Relaxed crystal structures

AuBe2 (Fd-3m), relaxed in r2SCAN:
{"group": "Fd-3m", "origin": 2, "cell": {"a": 6.406}, "sites": [["Au", "8a", 0.125, 0.125, 0.125], ["Be", "16d", 0.5, 0.5, 0.5]]}

MoBe2 (P63/mmc), relaxed in r2SCAN:
{"group": "P6_3/mmc", "cell": {"a": 4.437, "c": 7.292}, "sites": [["Mo", "4f", "1/3", "2/3", 0.0629], ["Be", "2a", 0, 0, 0], ["Be", "6h", 0.8302, 0.6604, 0.25]]}

RuBe2 (P-62m), relaxed in r2SCAN:
{"group": "P-62m", "cell": {"a": 5.731, "c": 3.004}, "sites": [["Be", "2c", "1/3", "2/3", 0], ["Be", "1b", 0, 0, 0.5], ["Be", "3f", 0.2665, 0, 0], ["Ru", "3g", 0.6001, 0, 0.5]]}

IrBe2 (P-62m), relaxed in r2SCAN:
{"group": "P-62m", "cell": {"a": 6.149, "c": 2.74}, "sites": [["Be", "2c", "1/3", "2/3", 0], ["Be", "1b", 0, 0, 0.5], ["Be", "3f", 0.293, 0, 0], ["Ir", "3g", 0.6367, 0, 0.5]]}

IrBe2 (Cmcm), relaxed in r2SCAN:
{"group": "Cmcm", "cell": {"a": 2.831, "b": 11.69, "c": 3.644}, "sites": [["Ir", "4c", 0, 0.102, 0.25], ["Be", "4c", 0, 0.435, 0.25], ["Be", "4c", 0, 0.7641, 0.25]]}

PtBe2 (Cmcm), relaxed in r2SCAN:
{"group": "Cmcm", "cell": {"a": 2.725, "b": 12.296, "c": 3.782}, "sites": [["Pt", "4c", 0, 0.1108, 0.25], ["Be", "4c", 0, 0.4432, 0.25], ["Be", "4c", 0, 0.7686, 0.25]]}

PtBe2 (Fddd), relaxed in r2SCAN:
{"group": "Fddd", "origin": 1, "cell": {"a": 7.29, "b": 4.301, "c": 7.949}, "sites": [["Pt", "8a", 0, 0, 0], ["Be", "16e", 0.3363, 0, 0]]}

TiBe2 (Fd-3m), relaxed in r2SCAN:
{"group": "Fd-3m", "origin": 2, "cell": {"a": 6.432}, "sites": [["Ti", "8a", 0.125, 0.125, 0.125], ["Be", "16d", 0.5, 0.5, 0.5]]}

RhBe2 (Cmcm), relaxed in r2SCAN:
{"group": "Cmcm", "cell": {"a": 2.798, "b": 11.581, "c": 3.646}, "sites": [["Rh", "4c", 0, 0.1005, 0.25], ["Be", "4c", 0, 0.4331, 0.25], ["Be", "4c", 0, 0.7658, 0.25]]}

PtBe2 (P6222), relaxed in r2SCAN:
{"group": "P6_222", "cell": {"a": 4.252, "c": 5.996}, "sites": [["Pt", "3d", 0.5, 0, 0.5], ["Be", "6j", 0.1659, 0.3318, 0.5]]}

PdBe2 (Fddd), relaxed in r2SCAN:
{"group": "Fddd", "origin": 1, "cell": {"a": 7.154, "b": 4.309, "c": 8.012}, "sites": [["Pd", "8a", 0, 0, 0], ["Be", "16e", 0.336, 0, 0]]}

OsBe2 (P-62m), relaxed in r2SCAN:
{"group": "P-62m", "cell": {"a": 5.717, "c": 3.049}, "sites": [["Be", "2c", "1/3", "2/3", 0], ["Be", "1b", 0, 0, 0.5], ["Be", "3f", 0.2632, 0, 0], ["Os", "3g", 0.5957, 0, 0.5]]}

PtBe2 (I4/mmm), relaxed in r2SCAN:
{"group": "I4/mmm", "cell": {"a": 2.854, "c": 7.671}, "sites": [["Pt", "2a", 0, 0, 0], ["Be", "4e", 0, 0, 0.3265]]}

PtBe2 (Pnma), relaxed in r2SCAN:
{"group": "Pnma", "cell": {"a": 4.533, "b": 3.765, "c": 7.306}, "sites": [["Pt", "4c", 0.6422, 0.25, 0.631], ["Be", "4c", 0.1864, 0.25, 0.1943], ["Be", "4c", 0.1384, 0.25, 0.5299]]}
